Relaxed surfaces of VSbFe (F-43m)

Miller indices refer to the conventional cell with roughly a = 5.8 Å. A slab's termination, or an adsorbate's site, needn't be the most stable one. Unless it was free, the lattice is the bulk crystal's, which may come from another functional.

A (110) slab (5 Fe, 5 Sb and 5 V atoms, net moment 0.1 μB), relaxed in r2SCAN+rVV10:
15
Lattice="4.1098 0 0 0 5.8121 0 0 0 22.7795" pbc="T T F"
Sb 0 3.032 6.994
V 0 0.076 7.326
Fe 2.055 1.44 7.261
V 2.055 2.875 9.236
Fe 0 4.296 9.286
Sb 2.055 5.778 9.323
Fe 2.055 1.408 11.39
Sb 0 2.874 11.39
V 0 5.768 11.39
V 2.055 2.875 13.544
Fe 0 4.296 13.494
Sb 2.055 5.778 13.457
V 0 0.076 15.453
Fe 2.055 1.44 15.518
Sb 0 3.032 15.786

A (100) slab (8 Fe, 8 Sb and 8 V atoms, net moment 0.5 μB), relaxed in r2SCAN+rVV10:
24
Lattice="5.8121 0 0 0 5.8121 0 0 0 26.1842" pbc="T T F"
Fe 1.453 4.359 7.4
Sb 3.051 0.145 8.562
Sb 5.668 2.762 8.562
V 2.816 2.996 8.743
V 0.09 5.722 8.743
Fe 1.453 1.453 10.149
Fe 4.359 4.359 10.149
V 2.925 0.019 11.588
Sb 2.889 2.924 11.648
V 5.793 2.887 11.588
Sb 0.017 5.795 11.648
Fe 4.359 1.453 13.059
Fe 1.453 4.359 13.125
Sb 2.924 0.017 14.536
Sb 5.795 2.889 14.536
V 2.887 2.925 14.596
V 0.019 5.793 14.596
Fe 1.453 1.453 16.035
Fe 4.359 4.359 16.035
V 2.996 0.09 17.441
V 5.722 2.816 17.441
Sb 2.762 3.051 17.622
Sb 0.145 5.668 17.622
Fe 4.359 1.453 18.784

A (111) slab (4 Fe, 4 Sb and 4 V atoms), relaxed in r2SCAN+rVV10 with the first 6 atoms held:
12
Lattice="4.1098 0 0 -2.0549 3.5592 0 0 0 26.3046" pbc="T T F"
Sb 2.055 1.186 10.636
Fe 0 0 11.475
V 0 2.373 12.313
Sb 0 0 13.991
Fe 0 2.373 14.83
V 2.055 1.186 15.669
Sb 0 2.373 7.171
Fe 2.055 1.186 8.111
V 0 0 8.895
Sb 0 2.373 17.364
Fe 2.055 1.186 18.244
V 0 0 18.994

A (331) slab (8 Fe, 8 Sb and 8 V atoms, net moment 0.3 μB), relaxed in r2SCAN+rVV10 with the first 10 atoms held:
24
Lattice="4.1098 0 0 2.0549 8.957 0 0 0 24.5604" pbc="T T F"
Fe 2.055 8.014 10.28
V 4.11 6.6 10.613
Sb 4.11 3.771 11.28
Fe 2.055 2.357 11.614
V 4.11 0.943 11.947
Sb 2.055 7.071 12.614
Fe 4.11 5.657 12.947
V 2.055 4.243 13.28
Sb 2.055 1.414 13.947
Fe 0 0 14.28
Sb 4.11 2.849 7.094
Fe 2.055 1.381 7.6
V 4.11 0.077 8.028
Sb 2.055 6.229 8.421
Fe 4.11 4.724 8.916
V 2.055 3.327 9.179
Sb 2.055 0.478 9.964
V 4.11 7.58 14.67
Sb 4.11 4.723 15.315
Fe 2.055 3.283 15.66
V 4.11 1.92 15.889
Sb 2.055 8.26 16.828
Fe 4.11 6.676 16.916
V 2.055 5.35 17.167
